Relaxed structures: Fm-3m KF(100) on P4/mmm K2PtCl4(111)

9 cells of KF(100) on 2 of K2PtCl4(111), with [01-3] along [01-1]; the film is strained by +4.8% and −4.1% in the plane and +0.1% along its normal. The learned potential PET-MAD placed the film on the substrate, for up to three pairs of terminations. DFT then relaxed up to 6 Å on each side of the interface, with the rest of the substrate held and the rest of the film rigid, and the same atoms of each slab alone.

The interface (48 Cl, 63 F, 87 K and 12 Pt atoms), relaxed in r2SCAN+rVV10:
210
Lattice="8.063 0 0 3.9969 15.6049 0 0 0 50.4" pbc="T T F"
Cl 6.69 1.055 6.957
Cl 4.657 8.858 6.957
K 4.214 0.005 8.432
Cl 1.508 1.761 8.358
K 7.082 3.722 8.433
Cl 4.701 5.896 8.365
Pt 6.102 7.745 8.373
K 2.181 7.808 8.432
Cl 7.538 9.564 8.358
K 5.049 11.525 8.433
Cl 10.731 13.698 8.365
Pt 4.069 15.547 8.373
Cl 7.594 6.593 9.734
Cl 5.561 14.396 9.734
Cl 4.654 2.632 10.101
Cl 10.684 10.434 10.101
K 2.05 1.492 11.518
Pt 6.088 1.526 11.544
Cl 7.511 3.355 11.539
K 5.101 5.441 11.521
Cl 2.643 7.49 11.539
Pt 4.055 9.329 11.544
K 8.08 9.294 11.518
Cl 5.478 11.158 11.539
K 11.13 13.243 11.521
Cl 8.673 15.292 11.539
Cl 7.514 0.424 12.996
Cl 5.481 8.226 12.996
Cl 2.651 4.183 13.187
Cl 8.681 11.985 13.187
Cl 2.651 1.258 14.656
Pt 4.066 3.089 14.656
K 8.098 3.089 14.656
Cl 5.481 4.92 14.656
K 3.05 6.99 14.656
Cl 8.681 9.06 14.656
K 6.064 10.891 14.656
Pt 10.096 10.891 14.656
Cl 3.448 12.722 14.656
K 9.079 14.793 14.656
Cl 5.481 1.995 16.125
Cl 3.448 9.798 16.125
Cl 8.681 5.754 16.317
Cl 6.648 13.556 16.317
K 3.05 0.759 17.785
Cl 8.681 2.829 17.785
Pt 2.033 4.66 17.785
K 6.064 4.66 17.785
Cl 3.448 6.491 17.785
K 9.079 8.561 17.785
Cl 6.648 10.631 17.785
K 4.032 12.463 17.785
Pt 8.063 12.463 17.785
Cl 9.478 14.294 17.785
Cl 3.448 3.566 19.254
Cl 9.478 11.369 19.254
Cl 6.648 7.325 19.445
Cl 4.615 15.127 19.445
Cl 6.651 4.388 20.916
K 4.05 6.226 20.885
Pt 8.076 6.21 20.886
Cl 9.493 8.041 20.869
K 7.05 10.146 20.89
Cl 4.613 12.2 20.876
Pt 6.033 14.033 20.912
Cl 3.43 0.268 20.967
K 0.984 2.272 20.959
K 10.045 14.082 20.968
Cl 1.449 5.089 22.311
Cl 7.458 12.931 22.354
Cl 4.537 8.959 22.584
Cl 6.508 1.168 22.724
K 2.01 7.766 23.919
Pt 6.066 7.802 23.886
K 4.991 11.695 23.919
Cl 4.627 5.986 23.971
Cl 7.454 9.655 23.976
Pt 12.021 15.561 24.007
Cl 1.352 1.807 24.087
K 7.014 3.911 24.104
Cl 10.576 13.752 24.096
K 4.088 0.196 24.407
Cl 7.613 6.627 25.097
Cl 5.507 14.338 25.169
F 4.589 1.035 26.879
K 3.903 3.767 27.439
K 7.11 1.895 27.516
F 6.409 4.435 27.452
K 5.746 7.224 27.521
F 5.047 9.861 27.517
K 7.55 10.636 27.534
K 9.357 14.036 27.505
F 3.248 6.356 27.589
F 10.036 11.494 27.619
K 2.131 0.304 27.666
F 1.473 2.889 27.681
K 8.85 5.474 27.691
K 2.618 8.949 27.691
K 4.407 12.481 27.654
F 6.912 13.236 27.689
F 8.247 8.108 27.783
F 11.721 15.02 27.792
F 3.965 3.675 30.126
F 2.211 0.276 30.247
K 4.65 1.108 30.216
F 7.068 1.982 30.183
K 6.407 4.572 30.168
K 3.282 6.31 30.221
F 5.738 7.165 30.177
K 5.093 9.792 30.202
F 7.535 10.661 30.217
K 9.988 11.533 30.23
F 4.396 12.385 30.247
K 6.869 13.246 30.249
F 9.312 14.16 30.19
K 1.478 2.86 30.254
F 8.87 5.445 30.259
K 8.203 8.069 30.293
F 2.635 8.92 30.255
K 11.788 14.986 30.3
K 2.184 0.247 32.867
F 4.646 1.113 32.867
K 7.108 1.98 32.867
F 1.507 2.847 32.867
K 3.968 3.714 32.867
F 6.43 4.581 32.867
K 8.892 5.448 32.867
F 3.291 6.315 32.867
K 5.753 7.182 32.867
F 8.214 8.049 32.867
K 2.613 8.916 32.867
F 5.075 9.783 32.867
K 7.537 10.65 32.867
F 9.998 11.517 32.867
K 4.397 12.384 32.867
F 6.859 13.251 32.867
K 9.321 14.118 32.867
F 11.783 14.984 32.867
F 2.184 0.247 35.507
K 4.646 1.113 35.507
F 7.108 1.98 35.507
K 1.507 2.847 35.507
F 3.968 3.714 35.507
K 6.43 4.581 35.507
F 8.892 5.448 35.507
K 3.291 6.315 35.507
F 5.753 7.182 35.507
K 8.214 8.049 35.507
F 2.613 8.916 35.507
K 5.075 9.783 35.507
F 7.537 10.65 35.507
K 9.998 11.517 35.507
F 4.397 12.384 35.507
K 6.859 13.251 35.507
F 9.321 14.118 35.507
K 11.783 14.984 35.507
K 2.184 0.247 38.146
F 4.646 1.113 38.146
K 7.108 1.98 38.146
F 1.507 2.847 38.146
K 3.968 3.714 38.146
F 6.43 4.581 38.146
K 8.892 5.448 38.146
F 3.291 6.315 38.146
K 5.753 7.182 38.146
F 8.214 8.049 38.146
K 2.613 8.916 38.146
F 5.075 9.783 38.146
K 7.537 10.65 38.146
F 9.998 11.517 38.146
K 4.397 12.384 38.146
F 6.859 13.251 38.146
K 9.321 14.118 38.146
F 11.783 14.984 38.146
F 2.187 0.249 40.8
K 4.655 1.121 40.788
F 7.11 1.983 40.8
K 1.515 2.855 40.788
F 3.971 3.717 40.8
K 6.439 4.589 40.788
F 8.894 5.451 40.8
K 3.299 6.323 40.788
F 5.755 7.185 40.8
K 8.223 8.056 40.788
F 2.615 8.919 40.8
K 5.083 9.79 40.788
F 7.539 10.653 40.8
K 10.007 11.524 40.788
F 4.399 12.386 40.8
K 6.867 13.258 40.788
F 9.323 14.12 40.8
K 11.791 14.992 40.788
K 2.183 0.247 43.429
F 4.644 1.111 43.404
K 7.106 1.981 43.429
F 1.504 2.845 43.404
K 3.967 3.714 43.429
F 6.428 4.579 43.404
K 8.89 5.448 43.429
F 3.289 6.313 43.404
K 5.751 7.182 43.429
F 8.212 8.047 43.404
K 2.611 8.916 43.429
F 5.073 9.781 43.404
K 7.535 10.65 43.429
F 9.996 11.514 43.404
K 4.396 12.384 43.429
F 6.857 13.248 43.404
K 9.319 14.118 43.429
F 11.78 14.982 43.404

The strained slab of Fm-3m KF(100) alone (63 F and 63 K atoms), relaxed in r2SCAN+rVV10:
126
Lattice="8.063 0 0 3.9969 15.6049 0 0 0 30.24" pbc="T T F"
K 2.188 0.242 7.197
F 4.649 1.108 7.218
K 7.112 1.976 7.197
F 1.51 2.842 7.218
K 3.972 3.71 7.197
F 6.433 4.576 7.218
K 8.896 5.443 7.197
F 3.294 6.31 7.218
K 5.756 7.177 7.197
F 8.217 8.044 7.218
K 2.617 8.911 7.197
F 5.078 9.778 7.218
K 7.54 10.645 7.197
F 10.002 11.511 7.218
K 4.401 12.379 7.197
F 6.862 13.245 7.218
K 9.324 14.113 7.197
F 11.786 14.979 7.218
F 2.188 0.242 9.833
K 4.65 1.109 9.842
F 7.111 1.976 9.833
K 1.511 2.843 9.842
F 3.972 3.71 9.833
K 6.434 4.576 9.842
F 8.895 5.443 9.833
K 3.295 6.31 9.842
F 5.756 7.177 9.833
K 8.218 8.044 9.842
F 2.616 8.911 9.833
K 5.079 9.778 9.842
F 7.54 10.645 9.833
K 10.002 11.512 9.842
F 4.401 12.379 9.833
K 6.863 13.246 9.842
F 9.324 14.113 9.833
K 11.787 14.98 9.842
K 2.189 0.242 12.481
F 4.651 1.108 12.481
K 7.112 1.975 12.481
F 1.511 2.842 12.481
K 3.973 3.709 12.481
F 6.435 4.576 12.481
K 8.896 5.443 12.481
F 3.295 6.31 12.481
K 5.757 7.177 12.481
F 8.219 8.044 12.481
K 2.618 8.911 12.481
F 5.079 9.778 12.481
K 7.541 10.645 12.481
F 10.003 11.512 12.481
K 4.402 12.379 12.481
F 6.864 13.246 12.481
K 9.325 14.113 12.481
F 11.787 14.979 12.481
F 2.189 0.242 15.121
K 4.651 1.108 15.121
F 7.112 1.975 15.121
K 1.511 2.842 15.121
F 3.973 3.709 15.121
K 6.435 4.576 15.121
F 8.896 5.443 15.121
K 3.295 6.31 15.121
F 5.757 7.177 15.121
K 8.219 8.044 15.121
F 2.618 8.911 15.121
K 5.079 9.778 15.121
F 7.541 10.645 15.121
K 10.003 11.512 15.121
F 4.402 12.379 15.121
K 6.864 13.246 15.121
F 9.325 14.113 15.121
K 11.787 14.979 15.121
K 2.189 0.242 17.76
F 4.651 1.108 17.76
K 7.112 1.975 17.76
F 1.511 2.842 17.76
K 3.973 3.709 17.76
F 6.435 4.576 17.76
K 8.896 5.443 17.76
F 3.295 6.31 17.76
K 5.757 7.177 17.76
F 8.219 8.044 17.76
K 2.618 8.911 17.76
F 5.079 9.778 17.76
K 7.541 10.645 17.76
F 10.003 11.512 17.76
K 4.402 12.379 17.76
F 6.864 13.246 17.76
K 9.325 14.113 17.76
F 11.787 14.979 17.76
F 2.191 0.244 20.414
K 4.659 1.116 20.402
F 7.115 1.978 20.414
K 1.52 2.85 20.402
F 3.975 3.712 20.414
K 6.443 4.584 20.402
F 8.899 5.446 20.414
K 3.304 6.318 20.402
F 5.759 7.18 20.414
K 8.227 8.052 20.402
F 2.62 8.914 20.414
K 5.088 9.785 20.402
F 7.543 10.648 20.414
K 10.011 11.519 20.402
F 4.404 12.381 20.414
K 6.872 13.253 20.402
F 9.328 14.115 20.414
K 11.796 14.987 20.402
K 2.187 0.242 23.043
F 4.648 1.106 23.018
K 7.111 1.976 23.043
F 1.509 2.84 23.018
K 3.971 3.709 23.043
F 6.433 4.574 23.018
K 8.895 5.443 23.043
F 3.293 6.308 23.018
K 5.755 7.177 23.043
F 8.217 8.042 23.018
K 2.616 8.911 23.043
F 5.077 9.776 23.018
K 7.539 10.645 23.043
F 10.001 11.509 23.018
K 4.4 12.379 23.043
F 6.861 13.243 23.018
K 9.324 14.113 23.043
F 11.785 14.977 23.018
